Relaxed point defects in CrAsO4 (I41md)

Each is one defect in a periodic cell, named by the atoms that it adds and removes. Nearby atoms may have rearranged, and its site needn't be the most stable one. Unless it was free, the lattice is the bulk crystal's, which may come from another functional.

One Cr vacancy (As16Cr15O64, net moment 2 μB), relaxed in r2SCAN+U:
95
Lattice="-6.2772 -6.2772 -5.8426 -6.2772 6.2772 5.8426 25.1089 0.0024 -11.6877" pbc="T T T"
O 18.842 -5.037 -15.992
Cr 15.686 -3.128 -14.577
O 17.634 -3.137 -14.53
O 20.025 -3.134 -14.532
O 12.559 -5.086 -13.247
As 18.83 -3.17 -13.205
O 15.697 -1.913 -13.056
O 21.974 -1.935 -13.05
O 11.366 -3.14 -11.752
O 13.754 -3.126 -11.763
As 15.691 -3.141 -11.741
Cr 18.835 0.003 -11.652
O 14.53 -0.014 -11.626
O 16.904 0.003 -11.609
O 20.754 0.002 -11.604
O 23.149 -0.023 -11.584
O 9.394 -1.969 -10.315
O 15.703 -1.951 -10.322
As 15.698 -0.001 -10.287
As 21.974 0 -10.3
Cr 6.275 -3.146 -10.186
Cr 12.552 -3.056 -10.172
O 6.277 -5.095 -10.125
O 12.576 -1.288 -10.143
O 18.831 1.193 -10.13
O 8.253 0.001 -8.871
O 10.638 -0.019 -8.876
As 12.544 0.014 -8.918
O 14.474 -0.016 -8.886
O 16.862 0 -8.869
As 18.84 -0.004 -8.799
Cr 3.15 -3.148 -8.731
O 5.071 -3.129 -8.684
O 7.481 -3.138 -8.685
Cr 15.698 3.141 -8.727
O 17.627 3.122 -8.68
O 20.035 3.129 -8.683
O -0.002 -5.069 -7.405
O 6.282 -1.2 -7.407
O 12.554 1.194 -7.396
As 18.833 3.28 -7.371
Cr 3.125 -0.008 -7.262
Cr 9.431 -0.008 -7.264
O 3.131 -1.953 -7.215
O 9.418 -1.962 -7.218
O 15.692 1.942 -7.21
O 9.416 1.951 -7.215
O -1.207 -3.152 -5.94
O 1.196 -3.145 -5.941
As 3.153 -3.141 -5.894
O 11.352 3.145 -5.944
O 13.749 3.136 -5.944
As 15.691 3.135 -5.896
Cr 0.001 -0.008 -5.787
O 4.33 -0.001 -5.753
Cr 6.278 -0.003 -5.828
O 8.225 -0.001 -5.755
O 1.94 -0.007 -5.742
O 10.614 -0.007 -5.745
O -3.145 -1.947 -4.477
O 3.144 -1.939 -4.477
O 3.136 1.928 -4.475
O 9.417 1.939 -4.479
As 3.135 -0.004 -4.426
As 9.418 -0.002 -4.429
Cr -6.279 -3.211 -4.336
O 0 -1.199 -4.283
O 6.276 1.233 -4.302
O 12.554 5.084 -4.29
O -4.336 0 -3.005
O -1.958 -0.008 -3.005
O 1.957 -0.008 -2.993
O 4.329 -0.001 -2.991
As 6.283 0.002 -2.981
As -0.008 -0.004 -2.908
Cr 3.124 3.119 -2.892
O 5.081 3.135 -2.854
O 7.466 3.124 -2.858
O -6.276 -1.2 -1.564
O -0.006 1.198 -1.569
O 6.28 5.066 -1.558
As -0.001 2.991 -1.532
As 6.274 3.17 -1.509
Cr -9.463 0.002 -1.351
Cr -3.096 0 -1.361
O -3.136 1.927 -1.371
O 3.141 1.906 -1.378
O -1.194 3.131 -0.083
O 1.203 3.115 -0.09
As 3.123 3.138 -0.049
O -9.415 1.941 1.361
O -3.149 1.956 1.365
Cr -6.279 3.134 1.506
O -0.003 5.063 1.538
O -6.281 5.07 4.276
